Relaxed surfaces of CdInSnN3Ni9 (P3m1)

Miller indices refer to the conventional cell with roughly a = 5.4 Å, c = 6.6 Å. A slab's termination, or an adsorbate's site, needn't be the most stable one. Unless it was free, the lattice is the bulk crystal's, which may come from another functional.

A (01-11) slab (3 Cd, 3 In, 9 N, 27 Ni and 3 Sn atoms), relaxed in RPBE with the first 21 atoms held:
45
Lattice="5.5352 0 0 -2.7676 8.2856 0 0 0 24.1861" pbc="T T F"
In 2.768 2.663 5.628
Sn 0 5.574 5.628
Cd 0 0.046 5.75
Ni 0 2.889 6.058
Ni 2.768 5.475 6.068
Ni 0 8.212 6.085
N 2.768 0.031 7.922
Ni 1.368 1.384 7.913
Ni 4.168 1.384 7.913
N 0 2.782 7.909
Ni -1.357 4.182 7.897
Ni 1.357 4.182 7.897
N 2.768 5.505 7.911
Ni -1.377 6.898 7.94
Ni 1.377 6.898 7.94
Cd 2.768 2.79 9.85
Sn 0 0.028 9.85
Ni 0 2.752 9.861
In 0 5.501 9.886
Ni 2.768 5.584 9.861
Ni 0 8.27 9.864
N 2.768 0.005 11.826
Ni 1.373 1.386 11.848
Ni 4.162 1.386 11.848
N 0 2.796 11.811
N 2.768 5.531 11.83
Ni -1.406 6.939 11.777
Ni 1.406 6.939 11.777
Ni 1.393 4.151 11.853
Ni 4.142 4.151 11.853
Ni 2.768 0.083 13.78
Ni 0 2.76 13.781
Sn 2.768 2.781 13.795
Ni 2.768 5.497 13.787
Cd 0 5.57 13.815
In 2.768 8.278 13.806
Ni 1.399 1.418 15.63
Ni 4.137 1.418 15.63
Ni 1.433 4.107 15.644
Ni 4.103 4.107 15.644
N 2.768 5.553 15.74
Ni -1.421 6.966 15.675
Ni 1.421 6.966 15.675
N 0 8.277 15.747
N 0 2.8 15.752

A (01-11) slab with H added as an adsorbate (6 Cd, 1 H, 6 In, 18 N, 54 Ni and 6 Sn atoms), relaxed in RPBE with the first 42 atoms held:
91
Lattice="2.7676 8.2856 0 -11.0704 0 0 0 0 24.1861" pbc="T T F"
In -8.303 2.663 5.628
In -2.768 2.663 5.628
Sn -5.535 5.574 5.628
Sn 0 5.574 5.628
Cd -5.535 0.046 5.75
Cd 0 0.046 5.75
Ni -5.535 2.889 6.058
Ni 0 2.889 6.058
Ni -8.303 5.475 6.068
Ni -2.768 5.475 6.068
Ni -5.535 8.212 6.085
Ni 0 8.212 6.085
N -8.303 0.031 7.922
N -2.768 0.031 7.922
Ni -9.703 1.384 7.913
Ni -6.903 1.384 7.913
Ni -4.168 1.384 7.913
Ni -1.368 1.384 7.913
N -5.535 2.782 7.909
N 0 2.782 7.909
Ni -6.892 4.182 7.897
Ni -4.178 4.182 7.897
Ni -1.357 4.182 7.897
Ni 1.357 4.182 7.897
N -8.303 5.505 7.911
N -2.768 5.505 7.911
Ni -6.912 6.898 7.94
Ni -4.158 6.898 7.94
Ni -1.377 6.898 7.94
Ni 1.377 6.898 7.94
Cd -8.303 2.79 9.85
Cd -2.768 2.79 9.85
Sn -5.535 0.028 9.85
Sn 0 0.028 9.85
Ni -5.535 2.752 9.861
Ni 0 2.752 9.861
In -5.535 5.501 9.886
In 0 5.501 9.886
Ni -8.303 5.584 9.861
Ni -2.768 5.584 9.861
Ni -5.535 8.27 9.864
Ni 0 8.27 9.864
N -8.299 0.008 11.832
N -2.772 0.001 11.832
Ni -9.692 1.38 11.828
Ni -1.38 1.378 11.829
N -5.536 2.795 11.818
N 0.001 2.801 11.781
Ni -9.67 4.161 11.842
Ni -1.399 4.158 11.841
N -8.296 5.537 11.837
N -2.775 5.53 11.834
Ni -6.939 6.939 11.786
Ni -4.13 6.94 11.773
Ni -1.409 6.938 11.781
Ni 1.408 6.94 11.791
Ni -6.911 1.395 11.859
Ni -4.161 1.39 11.855
Ni -6.931 4.147 11.863
Ni -4.141 4.145 11.864
Ni 0 2.753 13.644
In -0.005 0.024 13.827
Ni -8.311 0.094 13.789
Ni -2.763 0.08 13.79
Sn -8.349 2.79 13.828
Ni -5.532 2.764 13.79
Sn -2.722 2.778 13.826
Ni -8.304 5.509 13.797
Ni -2.765 5.484 13.793
Cd 0.001 5.538 13.823
Cd -5.535 5.574 13.812
In -2.765 8.277 13.803
Ni -6.929 1.413 15.63
Ni -4.139 1.413 15.629
Ni -6.965 4.116 15.64
Ni -4.103 4.114 15.641
Ni -9.679 1.412 15.692
Ni -1.395 1.41 15.696
N -5.535 2.8 15.747
Ni -9.662 4.132 15.708
Ni -1.412 4.128 15.704
N -2.764 5.549 15.739
N -8.306 5.551 15.743
Ni 1.404 6.948 15.684
Ni -6.961 6.968 15.676
Ni -4.11 6.97 15.663
Ni -1.404 6.95 15.67
N -5.539 8.282 15.746
N 0.002 8.282 15.749
N 0 2.792 16.26
H 0 2.776 17.292

A (01-11) slab with H added as an adsorbate (6 Cd, 1 H, 6 In, 18 N, 54 Ni and 6 Sn atoms), relaxed in RPBE with the first 48 atoms held:
91
Lattice="2.7676 8.2856 0 -11.0704 0 0 0 0 24.1861" pbc="T T F"
N -5.535 2.804 5.941
N 0 2.804 5.941
N -5.535 8.276 5.945
N 0 8.276 5.945
Ni -9.638 4.109 6.049
Ni -6.968 4.109 6.049
Ni -4.103 4.109 6.049
Ni -1.433 4.109 6.049
N -8.303 5.552 5.954
N -2.768 5.552 5.954
Ni -6.954 6.962 6.018
Ni -4.116 6.962 6.018
Ni -1.419 6.962 6.018
Ni 1.419 6.962 6.018
Ni -9.669 1.422 6.061
Ni -6.936 1.422 6.061
Ni -4.134 1.422 6.061
Ni -1.401 1.422 6.061
Ni -8.303 0.086 7.91
Ni -2.768 0.086 7.91
Sn -8.303 2.784 7.9
Ni -5.535 2.759 7.912
Sn -2.768 2.784 7.9
Ni 0 2.759 7.912
Ni -8.303 5.498 7.909
Ni -2.768 5.498 7.909
Cd -5.535 5.568 7.883
Cd 0 5.568 7.883
In -8.303 8.281 7.88
In -2.768 8.281 7.88
Ni -9.699 1.383 9.85
Ni -6.906 1.383 9.85
Ni -4.164 1.383 9.85
Ni -1.371 1.383 9.85
N -8.303 0.01 9.865
N -2.768 0.01 9.865
N -5.535 2.793 9.879
N 0 2.793 9.879
Ni -9.676 4.15 9.854
Ni -6.93 4.15 9.854
Ni -4.14 4.15 9.854
Ni -1.395 4.15 9.854
N -8.303 5.534 9.865
N -2.768 5.534 9.865
Ni -6.943 6.947 9.904
Ni -4.128 6.947 9.904
Ni -1.407 6.947 9.904
Ni 1.407 6.947 9.904
Ni -5.503 2.724 11.82
Ni 0.014 2.731 11.816
Cd -8.263 2.758 11.829
In -5.555 5.506 11.833
In -0.03 5.527 11.792
Ni -8.309 5.621 11.825
Ni -2.787 5.617 11.827
Ni -5.529 8.254 11.827
Ni -0.014 8.262 11.814
Sn -5.549 0.033 11.865
Sn 0.007 0.028 11.874
Cd -2.742 2.795 11.85
Ni 1.365 4.18 13.522
Ni -4.164 1.39 13.748
Ni -4.166 4.185 13.742
N -8.318 0.01 13.775
N -2.757 0.051 13.752
Ni -9.703 1.377 13.818
Ni -6.917 1.389 13.828
Ni -1.335 1.404 13.794
N -5.531 2.787 13.776
N 0.022 2.803 13.794
Ni -6.894 4.181 13.83
Ni -1.352 4.177 13.844
N -8.321 5.494 13.803
N -2.761 5.514 13.771
Ni -4.169 6.893 13.801
Ni -1.365 6.907 13.754
Ni 1.387 6.922 13.8
Ni -6.936 6.853 13.865
Ni -2.77 0.036 15.599
Ni -5.452 2.905 15.622
Ni 0.346 3.195 15.594
Ni -8.691 5.156 15.598
Ni -2.781 5.455 15.617
Ni -5.593 8.226 15.667
Cd -5.546 0.051 15.935
Cd -0.013 0.069 15.927
Sn -5.516 5.563 16.041
In -8.163 2.582 16.117
In -2.693 2.71 16.055
Sn -0.144 5.731 16.152
H -8.469 0.033 17.175

A (01-11) slab (6 Cd, 6 In, 18 N, 54 Ni and 6 Sn atoms), relaxed in RPBE with the first 42 atoms held:
90
Lattice="2.7676 8.2856 0 -11.0704 0 0 0 0 24.1861" pbc="T T F"
In -8.303 2.663 5.628
In -2.768 2.663 5.628
Sn -5.535 5.574 5.628
Sn 0 5.574 5.628
Cd -5.535 0.046 5.75
Cd 0 0.046 5.75
Ni -5.535 2.889 6.058
Ni 0 2.889 6.058
Ni -8.303 5.475 6.068
Ni -2.768 5.475 6.068
Ni -5.535 8.212 6.085
Ni 0 8.212 6.085
N -8.303 0.031 7.922
N -2.768 0.031 7.922
Ni -9.703 1.384 7.913
Ni -6.903 1.384 7.913
Ni -4.168 1.384 7.913
Ni -1.368 1.384 7.913
N -5.535 2.782 7.909
N 0 2.782 7.909
Ni -6.892 4.182 7.897
Ni -4.178 4.182 7.897
Ni -1.357 4.182 7.897
Ni 1.357 4.182 7.897
N -8.303 5.505 7.911
N -2.768 5.505 7.911
Ni -6.912 6.898 7.94
Ni -4.158 6.898 7.94
Ni -1.377 6.898 7.94
Ni 1.377 6.898 7.94
Cd -8.303 2.79 9.85
Cd -2.768 2.79 9.85
Sn -5.535 0.028 9.85
Sn 0 0.028 9.85
Ni -5.535 2.752 9.861
Ni 0 2.752 9.861
In -5.535 5.501 9.886
In 0 5.501 9.886
Ni -8.303 5.584 9.861
Ni -2.768 5.584 9.861
Ni -5.535 8.27 9.864
Ni 0 8.27 9.864
N -8.303 0.004 11.826
N -2.768 0.005 11.826
Ni -9.698 1.385 11.849
Ni -4.162 1.385 11.849
N -5.535 2.795 11.812
N 0 2.796 11.811
N -8.303 5.531 11.831
N -2.768 5.531 11.831
Ni -6.941 6.938 11.778
Ni -4.128 6.939 11.776
Ni -1.407 6.938 11.778
Ni 1.406 6.939 11.777
Ni -6.909 1.387 11.851
Ni -1.374 1.387 11.851
Ni -9.677 4.151 11.854
Ni -6.929 4.151 11.854
Ni -4.142 4.151 11.854
Ni -1.393 4.151 11.854
Ni -8.304 0.083 13.781
Ni -2.766 0.083 13.78
Sn -8.303 2.779 13.797
Ni -5.535 2.759 13.783
Sn -2.768 2.779 13.797
Ni 0 2.76 13.782
Ni -8.304 5.491 13.789
Ni -2.767 5.491 13.788
Cd -5.535 5.571 13.817
Cd 0 5.571 13.817
In -8.303 8.275 13.806
In -2.768 8.275 13.806
Ni -9.673 1.415 15.631
Ni -6.933 1.415 15.631
Ni -4.138 1.415 15.63
Ni -1.397 1.415 15.632
Ni -9.638 4.106 15.645
Ni -6.967 4.106 15.644
Ni -4.104 4.107 15.644
Ni -1.432 4.106 15.644
N -8.303 5.551 15.742
N -2.768 5.551 15.741
Ni -6.957 6.964 15.678
Ni -4.114 6.965 15.678
Ni -1.422 6.965 15.678
Ni 1.422 6.965 15.678
N -5.536 8.275 15.747
N 0 8.275 15.747
N -5.535 2.799 15.753
N 0 2.799 15.753
